Relaxed surfaces of Cs2NbVS5 (Cm)

Miller indices refer to the conventional cell with roughly a = 13.8 Å, b = 4.6 Å, c = 8.7 Å, beta = 100.0°. A slab's termination, or an adsorbate's site, needn't be the most stable one. Unless it was free, the lattice is the bulk crystal's, which may come from another functional.

A (110) slab (6 Cs, 3 Nb, 15 S and 3 V atoms, net moment 6 μB), relaxed in r2SCAN with the first 9 atoms held:
27
Lattice="7.1614 0 0 -1.53 8.5504 0 0 0 29.1702" pbc="T T F"
Cs -0.91 6.926 12.718
S 0.703 3.743 13.092
Nb 2.721 4.83 13.884
S 2.576 7.055 13.974
S 4.799 4.06 14.579
S 6.908 0.955 15.134
V -0.345 3.099 15.239
S 1.595 4.156 16.001
Cs 3.391 1.154 16.452
S 2.899 3.934 8.064
Cs 0.926 7.224 8.237
S 4.505 7.142 9.158
S -0.513 4.152 9.55
Nb 4.464 4.934 9.453
V 1.713 3.371 10.038
S 1.748 1.261 10.43
S 3.281 4.503 11.414
Cs 5.351 1.492 11.749
Cs 4.441 6.635 17.411
S 6.253 3.423 17.534
S 0.853 6.751 18.437
Nb 0.903 4.535 18.692
S 3.039 3.784 19.307
V 5.209 2.97 19.493
S 5.165 0.862 19.884
S -0.296 4.073 20.681
Cs 1.585 0.823 20.785

A (111) slab (6 Cs, 3 Nb, 15 S and 3 V atoms, net moment 6 μB), relaxed in r2SCAN with the first 9 atoms held:
27
Lattice="7.1614 0 0 0.0911 9.9328 0 0 0 26.9541" pbc="T T F"
S 2.324 4.262 12.088
S 1.367 0.849 12.635
Cs 0.711 7.264 13.207
Nb 4.342 4.867 13.288
S 6.42 3.866 13.556
V 1.276 2.709 13.706
Cs 5.012 0.425 13.898
S 4.197 6.806 14.383
S 3.216 3.302 14.866
S 4.564 6.945 7.734
S 3.324 3.507 8.546
V 3.35 5.531 9.175
S 1.124 6.442 9.231
Cs 2.679 9.819 9.266
Nb 6.089 7.168 9.457
Cs 6.971 3.071 9.91
S 6.119 9.283 10.187
S 4.88 5.851 10.966
S 0.733 1.922 15.883
S 6.881 8.454 16.839
Cs 6.155 4.847 17.123
V 6.84 0.61 17.418
Nb 2.599 2.455 17.366
S 4.701 1.469 17.6
Cs 3.202 8.139 17.81
S 2.6 4.527 18.163
S 1.356 1.136 18.92
